Relaxed structures from a DFT study of SbBr3 adsorbed on α-cristobalite SiO2(101) with 4.9 single silanols per nm²

They can include metastable forms and reference structures, such as a clean host or a free molecule. Learned potentials proposed many of the starting structures, and made any amorphous part.

A slab (Br3H16O64SbSi32), relaxed in r2SCAN+rVV10 with the first 40 atoms held:
116
Lattice="12.8567 0 0 -2.0524 12.6918 0 0 0 29" pbc="T T F"
H 7.08 2.814 5
H 3.353 5.987 5
H -0.375 9.16 5
H 8.755 12.333 5
H 1.73 0.184 5.474
H 10.859 3.357 5.474
H 7.132 6.53 5.474
H 3.405 9.703 5.474
O 5.86 1.102 6.332
O 2.133 4.275 6.332
O 11.262 7.448 6.332
O 7.535 10.621 6.332
Si 6.589 2.542 6.355
Si 2.862 5.715 6.355
Si -0.866 8.888 6.355
Si 8.264 12.061 6.355
Si 2.254 0.294 6.843
O 9.267 0.518 6.773
Si 11.383 3.467 6.843
O 5.539 3.691 6.773
Si 7.656 6.64 6.843
O 1.812 6.864 6.773
Si 3.929 9.813 6.843
O 10.941 10.037 6.773
O 0 2.816 6.898
O 9.129 5.989 6.898
O 5.402 9.162 6.898
O 1.675 12.335 6.898
Si 5.232 0.017 7.345
O 2.383 1.84 7.29
Si 1.505 3.19 7.345
O 11.512 5.013 7.29
Si 10.634 6.363 7.345
O 7.785 8.186 7.29
Si 6.907 9.536 7.345
O 4.058 11.358 7.29
O 7.806 2.577 7.414
O 4.078 5.75 7.414
O 0.351 8.923 7.414
O 9.48 12.096 7.414
Si 9.105 1.715 7.85
Si 5.382 4.896 7.847
Si 1.645 8.063 7.848
Si 10.781 11.238 7.849
O 10.405 2.675 7.865
O 6.681 5.852 7.863
O 2.953 9.013 7.865
O -0.775 12.195 7.863
O 5.231 0.651 8.832
O 1.539 3.828 8.826
O 10.646 7.016 8.821
O 6.946 10.164 8.831
O 8.911 1.107 9.333
O 1.398 7.464 9.326
O 10.601 10.659 9.345
O 5.228 4.333 9.355
O 0.082 2.159 10.228
O 5.465 8.533 10.248
Si 4.614 0.42 10.307
Si 0.875 3.568 10.269
O 9.242 5.354 10.268
Si 10.009 6.782 10.28
Si 6.286 9.929 10.281
O 1.802 11.683 10.32
O -0.145 4.774 10.609
O 8.99 7.976 10.648
O 5.288 11.151 10.613
O 3.605 1.628 10.676
Si 1.932 7.651 10.84
Si 9.426 1.313 10.854
Si 5.699 4.565 10.883
Si -1.738 10.868 10.866
O 3.399 6.99 10.974
O 10.899 0.696 11.068
O -0.279 10.225 11.085
O 9.552 2.89 11.177
O 7.172 3.966 11.171
O 2.095 9.21 11.21
O -1.606 12.434 11.237
Si 12.435 1.096 11.348
O 5.792 6.13 11.287
Si 4.894 7.48 11.332
O 5.81 0.461 11.395
O 2.025 3.57 11.405
Si 8.743 4.265 11.356
O 11.191 6.797 11.382
O 7.437 9.914 11.418
Si 1.264 10.587 11.394
Si -0.37 5.905 11.747
O 8.396 0.562 11.843
Si 3.386 2.785 11.793
O 4.643 3.802 11.831
O 0.92 6.876 11.84
Si 8.793 9.117 11.787
O 10.061 10.117 11.831
Si 5.06 12.27 11.765
O -0.248 1.771 12.821
O 5.007 8.249 12.757
O 9.014 4.85 12.861
O 1.414 11.151 12.902
H 9.933 4.933 13.165
O -0.768 5.198 13.161
H 2.307 11.29 13.238
O 4.713 11.557 13.182
H 0.583 1.6 13.278
O 3.125 2.176 13.271
O 8.562 8.45 13.25
H -0.335 4.369 13.391
H 5.117 10.699 13.357
H 4.742 7.826 13.588
H 9.311 8.342 13.843
H 3.868 2.124 13.878
Sb 7.004 5.83 14.375
Br 6.584 3.405 14.978
Br 5.042 6.779 15.756
Br 8.853 6.285 16.019

A slab (Br3H16O64SbSi32), relaxed in r2SCAN+rVV10 with the first 40 atoms held:
116
Lattice="12.8567 0 0 -2.0524 12.6918 0 0 0 29" pbc="T T F"
H 7.08 2.814 5
H 3.353 5.987 5
H -0.375 9.16 5
H 8.755 12.333 5
H 1.73 0.184 5.474
H 10.859 3.357 5.474
H 7.132 6.53 5.474
H 3.405 9.703 5.474
O 5.86 1.102 6.332
O 2.133 4.275 6.332
O 11.262 7.448 6.332
O 7.535 10.621 6.332
Si 6.589 2.542 6.355
Si 2.862 5.715 6.355
Si -0.866 8.888 6.355
Si 8.264 12.061 6.355
Si 2.254 0.294 6.843
O 9.267 0.518 6.773
Si 11.383 3.467 6.843
O 5.539 3.691 6.773
Si 7.656 6.64 6.843
O 1.812 6.864 6.773
Si 3.929 9.813 6.843
O 10.941 10.037 6.773
O 0 2.816 6.898
O 9.129 5.989 6.898
O 5.402 9.162 6.898
O 1.675 12.335 6.898
Si 5.232 0.017 7.345
O 2.383 1.84 7.29
Si 1.505 3.19 7.345
O 11.512 5.013 7.29
Si 10.634 6.363 7.345
O 7.785 8.186 7.29
Si 6.907 9.536 7.345
O 4.058 11.358 7.29
O 7.806 2.577 7.414
O 4.078 5.75 7.414
O 0.351 8.923 7.414
O 9.48 12.096 7.414
Si 9.107 1.719 7.85
Si 5.377 4.888 7.849
Si 1.655 8.069 7.848
Si 10.774 11.236 7.847
O 10.408 2.676 7.864
O 6.677 5.848 7.864
O 2.954 9.025 7.863
O -0.775 12.186 7.865
O 5.271 0.644 8.831
O 1.504 3.825 8.832
O 10.668 7.001 8.826
O 6.919 10.189 8.821
O 8.927 1.139 9.345
O 5.183 4.28 9.333
O 10.528 10.637 9.325
O 1.501 7.506 9.355
O 9.212 5.332 10.228
O 1.738 11.706 10.248
Si 4.611 0.41 10.281
O 0.127 2.165 10.319
Si 0.887 3.593 10.306
Si 10.004 6.742 10.27
O 5.515 8.527 10.268
Si 6.281 9.955 10.28
O 3.613 1.633 10.612
O 8.985 7.948 10.611
O 5.263 11.149 10.647
O -0.122 4.801 10.674
Si 11.062 10.824 10.84
Si 9.444 1.349 10.866
Si 5.699 4.486 10.854
Si 1.972 7.738 10.883
O -0.328 10.163 10.975
O 10.903 0.706 11.087
O 7.172 3.869 11.067
O 9.576 2.915 11.238
O 5.824 6.063 11.177
O 3.445 7.14 11.172
O -1.632 12.384 11.209
Si 8.707 4.269 11.349
O 2.064 9.303 11.288
Si 1.167 10.653 11.333
O 5.762 0.395 11.418
Si 12.446 1.069 11.394
O 2.083 3.634 11.395
O 11.155 6.743 11.405
Si 5.016 7.438 11.356
O 7.463 9.971 11.382
Si 8.76 9.08 11.748
O 8.386 0.598 11.831
Si 3.385 2.751 11.764
O 4.668 3.735 11.843
Si -0.342 5.957 11.792
O 0.915 6.974 11.831
O 10.049 10.05 11.84
Si 5.065 12.29 11.787
O 8.881 4.944 12.821
O 1.28 11.421 12.758
O -0.258 1.632 12.902
O 5.288 8.023 12.861
H 0.636 1.768 13.237
O 3.038 2.038 13.182
H 6.208 8.106 13.164
O 8.362 8.376 13.163
H 9.713 4.775 13.278
O -0.604 5.345 13.269
O 4.836 11.623 13.25
H 3.444 1.182 13.358
H 8.798 7.55 13.397
H 1.016 10.998 13.589
H 5.584 11.517 13.844
H 0.14 5.287 13.874
Sb 3.279 9.001 14.374
Br 2.862 6.577 14.979
Br 1.315 9.95 15.755
Br 5.125 9.46 16.02

A slab (Br3H16O64SbSi32), relaxed in r2SCAN+rVV10 with the first 40 atoms held:
116
Lattice="12.8567 0 0 -2.0524 12.6918 0 0 0 29" pbc="T T F"
H 7.08 2.814 5
H 3.353 5.987 5
H -0.375 9.16 5
H 8.755 12.333 5
H 1.73 0.184 5.474
H 10.859 3.357 5.474
H 7.132 6.53 5.474
H 3.405 9.703 5.474
O 5.86 1.102 6.332
O 2.133 4.275 6.332
O 11.262 7.448 6.332
O 7.535 10.621 6.332
Si 6.589 2.542 6.355
Si 2.862 5.715 6.355
Si -0.866 8.888 6.355
Si 8.264 12.061 6.355
Si 2.254 0.294 6.843
O 9.267 0.518 6.773
Si 11.383 3.467 6.843
O 5.539 3.691 6.773
Si 7.656 6.64 6.843
O 1.812 6.864 6.773
Si 3.929 9.813 6.843
O 10.941 10.037 6.773
O 0 2.816 6.898
O 9.129 5.989 6.898
O 5.402 9.162 6.898
O 1.675 12.335 6.898
Si 5.232 0.017 7.345
O 2.383 1.84 7.29
Si 1.505 3.19 7.345
O 11.512 5.013 7.29
Si 10.634 6.363 7.345
O 7.785 8.186 7.29
Si 6.907 9.536 7.345
O 4.058 11.358 7.29
O 7.806 2.577 7.414
O 4.078 5.75 7.414
O 0.351 8.923 7.414
O 9.48 12.096 7.414
Si 1.651 8.065 7.837
Si 9.105 1.718 7.852
O 10.407 2.675 7.864
Si 5.378 4.891 7.851
O 6.678 5.85 7.863
O 2.952 9.021 7.865
Si 10.782 11.236 7.853
O -0.776 12.196 7.861
O 5.248 0.673 8.819
O 1.504 3.834 8.826
O 10.655 7.004 8.827
O 6.917 10.178 8.827
O 8.916 1.134 9.346
O 5.195 4.308 9.346
O 1.456 7.445 9.313
O 10.622 10.641 9.346
Si 4.584 0.471 10.27
O 0.069 2.231 10.321
Si 0.862 3.639 10.294
O 9.202 5.373 10.272
Si 9.996 6.782 10.28
O 5.483 8.553 10.298
Si 6.274 9.967 10.288
O 1.725 11.761 10.272
O 3.591 1.692 10.614
O -0.12 4.876 10.637
O 8.995 8.006 10.614
O 5.263 11.179 10.631
Si 1.97 7.721 10.813
Si 9.425 1.356 10.869
Si 5.703 4.527 10.869
Si -1.751 10.883 10.876
O 10.885 0.718 11.096
O 7.167 3.901 11.101
O 3.423 7.076 11.083
O 2.123 9.3 11.099
O 9.56 2.926 11.216
O 5.832 6.102 11.209
O -0.285 10.26 11.152
O -1.624 12.458 11.19
O 5.755 0.473 11.387
Si 12.421 1.117 11.394
O 2.05 3.675 11.391
Si 8.709 4.287 11.376
O 11.153 6.799 11.411
Si 4.967 7.449 11.363
O 7.445 9.989 11.401
Si 1.265 10.647 11.356
O 8.367 0.606 11.842
Si 3.362 2.817 11.763
O 4.656 3.782 11.847
Si -0.347 6.002 11.783
O 0.911 7.033 11.828
Si 8.772 9.134 11.759
O 10.046 10.126 11.835
Si 5.031 12.323 11.756
O 12.569 1.679 12.903
O 8.902 4.91 12.864
O 5.092 8.039 12.881
O 1.546 11.181 12.868
H 2.474 11.321 13.106
O 2.996 2.136 13.193
O -0.607 5.362 13.244
O 8.418 8.449 13.19
O 4.635 11.664 13.194
H 0.604 1.79 13.253
H 9.759 4.778 13.284
H 5.963 8.016 13.297
H 8.968 7.724 13.501
H 3.57 1.456 13.553
H 5.248 11.079 13.646
H 0.152 5.185 13.812
Sb 2.47 8.082 14.396
Br 2.728 5.566 14.616
Br 0.289 8.257 15.634
Br 4.019 8.796 16.246

A slab (Br3H16O64SbSi32), relaxed in r2SCAN+rVV10 with the first 40 atoms held:
116
Lattice="12.8567 0 0 -2.0524 12.6918 0 0 0 29" pbc="T T F"
H 7.08 2.814 5
H 3.353 5.987 5
H -0.375 9.16 5
H 8.755 12.333 5
H 1.73 0.184 5.474
H 10.859 3.357 5.474
H 7.132 6.53 5.474
H 3.405 9.703 5.474
O 5.86 1.102 6.332
O 2.133 4.275 6.332
O 11.262 7.448 6.332
O 7.535 10.621 6.332
Si 6.589 2.542 6.355
Si 2.862 5.715 6.355
Si -0.866 8.888 6.355
Si 8.264 12.061 6.355
Si 2.254 0.294 6.843
O 9.267 0.518 6.773
Si 11.383 3.467 6.843
O 5.539 3.691 6.773
Si 7.656 6.64 6.843
O 1.812 6.864 6.773
Si 3.929 9.813 6.843
O 10.941 10.037 6.773
O 0 2.816 6.898
O 9.129 5.989 6.898
O 5.402 9.162 6.898
O 1.675 12.335 6.898
Si 5.232 0.017 7.345
O 2.383 1.84 7.29
Si 1.505 3.19 7.345
O 11.512 5.013 7.29
Si 10.634 6.363 7.345
O 7.785 8.186 7.29
Si 6.907 9.536 7.345
O 4.058 11.358 7.29
O 7.806 2.577 7.414
O 4.078 5.75 7.414
O 0.351 8.923 7.414
O 9.48 12.096 7.414
Si 9.102 1.719 7.844
Si 10.782 11.237 7.849
O 10.407 2.671 7.868
Si 5.375 4.89 7.852
O 6.681 5.844 7.864
Si 1.653 8.065 7.852
O 2.953 9.022 7.862
O -0.777 12.198 7.864
O 5.264 0.685 8.808
O 1.518 3.845 8.819
O 10.657 6.977 8.838
O 6.918 10.176 8.83
O 8.892 1.122 9.332
O 5.168 4.301 9.341
O 1.476 7.49 9.349
O 10.614 10.647 9.345
O 1.796 11.702 10.228
Si 4.616 0.434 10.257
O 0.099 2.234 10.3
Si 0.894 3.648 10.29
Si 10.037 6.78 10.312
O 5.573 8.498 10.316
Si 6.301 9.94 10.302
O 9.213 5.388 10.357
O 3.586 1.624 10.607
O -0.114 4.854 10.643
O 9.051 8.02 10.632
O 5.27 11.129 10.667
Si 9.419 1.333 10.842
Si 5.693 4.485 10.862
Si 2.008 7.713 10.866
Si -1.718 10.885 10.859
O 10.898 0.705 11.027
O 7.163 3.833 11.028
O 3.471 7.07 11.067
O -0.252 10.268 11.103
O 9.552 2.894 11.22
O 5.844 6.044 11.243
O 2.147 9.284 11.214
O -1.599 12.464 11.183
Si 12.43 1.112 11.329
O 5.802 0.467 11.353
O 2.082 3.648 11.38
Si 8.683 4.251 11.373
O 11.208 6.805 11.423
Si 5.009 7.421 11.398
O 7.498 10.01 11.396
Si 1.297 10.645 11.357
O 8.419 0.546 11.848
Si 3.369 2.748 11.758
O 4.669 3.709 11.845
Si -0.302 5.98 11.805
O 0.961 6.981 11.848
Si 8.816 9.151 11.765
Si 5.042 12.291 11.777
O 10.086 10.157 11.853
O 1.506 11.315 12.826
O 12.489 1.649 12.872
O 8.889 4.856 12.872
O 5.144 8.017 12.897
O 2.992 2.036 13.168
O 8.481 8.49 13.21
H 2.389 11.235 13.21
O 4.644 11.696 13.226
H 0.499 1.823 13.264
O -0.422 5.326 13.276
H 6.028 8.109 13.269
H 3.369 1.17 13.355
H 11.68 4.759 13.456
H 9.048 7.787 13.539
H 8.807 4.225 13.596
H 5.306 11.345 13.838
Sb 8.613 12.576 14.28
Br 9.666 2.082 15.067
Br 6.988 11.07 15.551
Br 10.491 12.446 15.921
